Relaxed crystal structures

MgAu2S2 (I4/mmm), relaxed in r2SCAN+rVV10:
{"group": "I4/mmm", "cell": {"a": 7.672, "c": 6.903}, "sites": [["Mg", "4e", 0, 0, 0.2727], ["Au", "8i", 0.31, 0, 0], ["S", "8h", 0.3003, 0.3003, 0]]}

MgAu2S2 (I-42d), relaxed in r2SCAN+rVV10:
{"group": "I-42d", "cell": {"a": 5.755, "c": 13.625}, "sites": [["Mg", "4a", 0, 0, 0], ["S", "8d", 0.1837, 0.25, 0.125], ["Au", "8c", 0, 0, 0.3942]]}

MgAu2S2 (C222), relaxed in r2SCAN+rVV10:
{"group": "C222", "cell": {"a": 6.796, "b": 5.985, "c": 5.524}, "sites": [["Mg", "2a", 0, 0, 0], ["S", "4k", 0.25, 0.25, 0.1817], ["Au", "4f", 0.2875, 0, 0.5]]}

MgAu2S2 (P-1), relaxed in r2SCAN+rVV10:
{"group": "P-1", "cell": {"a": 5.167, "b": 5.175, "c": 64.658, "alpha": 90.13, "beta": 84.62, "gamma": 90.67}, "sites": [["Au", "1a", 0, 0, 0], ["Au", "1e", 0.5, 0.5, 0], ["S", "2i", 0.2652, 0.2108, 0.0208], ["Au", "2i", 0.5057, -0.0532, 0.0394], ["Au", "2i", 1.0005, 0.4468, 0.0435], ["S", "2i", 0.7143, 0.7091, 0.0621], ["Au", "2i", 0.899, -0.0008, 0.083], ["Au", "2i", 0.3989, 0.4996, 0.0829], ["S", "2i", 0.0844, 0.2905, 0.1037], ["Au", "2i", 0.2959, 0.0556, 0.1265], ["Au", "2i", 0.7999, 0.5546, 0.1223], ["S", "2i", 0.5375, 0.7928, 0.145], ["Au", "2i", 0.8032, 0.0026, 0.1659], ["Au", "2i", 0.3014, 0.5043, 0.1658], ["S", "2i", 0.0673, 0.2152, 0.1867], ["Au", "2i", 0.3131, -0.0421, 0.2053], ["Au", "2i", 0.8037, 0.4537, 0.2093], ["S", "2i", 0.5264, 0.7232, 0.228], ["Au", "2i", 0.7251, 0.0071, 0.2485], ["Au", "2i", 0.2129, 0.5174, 0.2492], ["S", "2i", -0.0908, 0.2914, 0.2699], ["Au", "2i", 0.1439, 1.0486, 0.2909], ["Au", "2i", 0.6047, 0.5335, 0.2889], ["S", "2i", 0.3461, 0.7777, 0.3117], ["Au", "2i", 0.7213, 0.9547, 0.3237], ["S", "2i", 0.9297, 1.0089, 0.3561], ["S", "2i", 0.4225, 0.4934, 0.3595], ["Mg", "2i", 0.4122, 0.9961, 0.3593], ["Mg", "2i", 0.9229, 0.5055, 0.3593], ["Mg", "2i", 0.8635, 1.0001, 0.3991], ["Mg", "2i", 0.3707, 0.4961, 0.3985], ["S", "2i", 0.365, 0.9966, 0.3991], ["S", "2i", 0.8699, 0.5002, 0.3991], ["S", "2i", 0.8201, 0.9997, 0.4393], ["S", "2i", 0.3215, 0.4984, 0.4394], ["Mg", "2i", 0.3199, 0.9984, 0.4395], ["Mg", "2i", 0.8215, 0.4998, 0.4395], ["Mg", "2i", 0.7733, 1, 0.4798], ["Mg", "2i", 0.2739, 0.4994, 0.4797], ["S", "2i", 0.2734, 0.9994, 0.4798], ["S", "2i", 0.7737, 0.5, 0.4798]]}

MgAu2S2 (I41/a), relaxed in r2SCAN+rVV10:
{"group": "I4_1/a", "origin": 1, "cell": {"a": 12.505, "c": 7.164}, "sites": [["Mg", "4a", 0, 0, 0], ["Mg", "4b", 0, 0, 0.5], ["S", "16f", 0.1321, 0.0418, 0.2338], ["Au", "16f", 0.2953, 0.0845, 0.1048]]}

MgAu2S2 (P3121), relaxed in r2SCAN+rVV10:
{"group": "P3_121", "cell": {"a": 6.794, "c": 8.197}, "sites": [["Mg", "3a", 0.4129, 0, "1/3"], ["S", "6c", 0.3864, 0.3214, 0.2258], ["Au", "3b", 0.594, 0, "5/6"], ["Au", "3b", 0.137, 0, "5/6"]]}

MgAu2S2 (P41212), relaxed in r2SCAN+rVV10:
{"group": "P4_12_12", "cell": {"a": 7.198, "c": 8.767}, "sites": [["Mg", "4a", 0.3296, 0.3296, 0], ["S", "8b", 0.2253, 0.1632, 0.2259], ["Au", "8b", 0.4716, 0.2305, 0.387]]}

MgAu2S2 (Pna21), relaxed in r2SCAN+rVV10:
{"group": "Pna2_1", "cell": {"a": 7.289, "b": 8.958, "c": 6.91}, "sites": [["Mg", "4a", 0.0851, 0.1346, 0], ["S", "4a", 0.0212, 0.0945, 0.3455], ["S", "4a", 0.4038, 0.1538, 0.8806], ["Au", "4a", 0.2795, 0.241, 0.3777], ["Au", "4a", 0.5041, -0.0089, 0.1203]]}

MgAu2S2 (I41/amd), relaxed in r2SCAN+rVV10:
{"group": "I4_1/amd", "origin": 2, "cell": {"a": 6.011, "c": 11.298}, "sites": [["Mg", "4a", 0, 0.75, 0.125], ["Au", "8d", 0, 0, 0.5], ["S", "8e", 0, 0.25, 0.0953]]}

MgAu2S2 (P-1), relaxed in r2SCAN+rVV10:
{"group": "P-1", "cell": {"a": 5.144, "b": 5.197, "c": 64.696, "alpha": 90.36, "beta": 87.82, "gamma": 90.15}, "sites": [["Au", "1a", 0, 0, 0], ["Au", "1e", 0.5, 0.5, 0], ["S", "2i", 0.2751, 0.2173, 0.0206], ["Au", "2i", 0.5221, 0.9521, 0.0397], ["Au", "2i", 0.0202, 0.4523, 0.0432], ["S", "2i", 0.7412, 0.7066, 0.0621], ["Au", "2i", 0.9422, 0.9884, 0.0834], ["Au", "2i", 0.4435, 0.4877, 0.0822], ["S", "2i", 0.153, 0.277, 0.1034], ["Au", "2i", 0.3972, 0.0549, 0.1258], ["Au", "2i", 0.8988, 0.5548, 0.1225], ["S", "2i", 0.6664, 0.8127, 0.1449], ["Au", "2i", 0.9453, 0.038, 0.1646], ["Au", "2i", 0.4464, 0.5362, 0.1664], ["S", "2i", 0.2137, 0.2502, 0.1862], ["Au", "2i", 0.4453, 0.971, 0.2052], ["Au", "2i", 0.9462, 0.4738, 0.2086], ["S", "2i", 0.6555, 0.7157, 0.2276], ["Au", "2i", 0.8505, -0.0005, 0.249], ["Au", "2i", 0.3589, 0.4908, 0.2473], ["S", "2i", 0.0661, 0.2876, 0.2689], ["Au", "2i", 0.3103, 0.0564, 0.2911], ["Au", "2i", 0.8226, 0.5847, 0.2874], ["S", "2i", 0.5957, 0.8411, 0.3109], ["Au", "2i", 0.8807, 0.144, 0.3233], ["S", "2i", 0.0772, 0.4946, 0.3384], ["Mg", "2i", 0.558, 0.5074, 0.3384], ["S", "2i", 0.5564, 0.4948, 0.3776], ["S", "2i", 0.0597, -0.0131, 0.3795], ["Mg", "2i", 0.0552, 0.4834, 0.3774], ["Mg", "2i", 0.5591, -0.0055, 0.3819], ["Mg", "2i", 0.5374, 0.4957, 0.4198], ["Mg", "2i", 0.0398, -0.0078, 0.4188], ["S", "2i", 0.0378, 0.4925, 0.4192], ["S", "2i", 0.5389, -0.0046, 0.4201], ["S", "2i", 0.519, 0.4973, 0.4598], ["S", "2i", 0.0195, -0.0035, 0.4597], ["Mg", "2i", 0.0191, 0.4964, 0.4595], ["Mg", "2i", 0.5193, -0.0026, 0.4602], ["Mg", "1h", 0.5, 0.5, 0.5], ["Mg", "1b", 0, 0, 0.5], ["S", "1f", 0.5, 0, 0.5], ["S", "1g", 0, 0.5, 0.5]]}
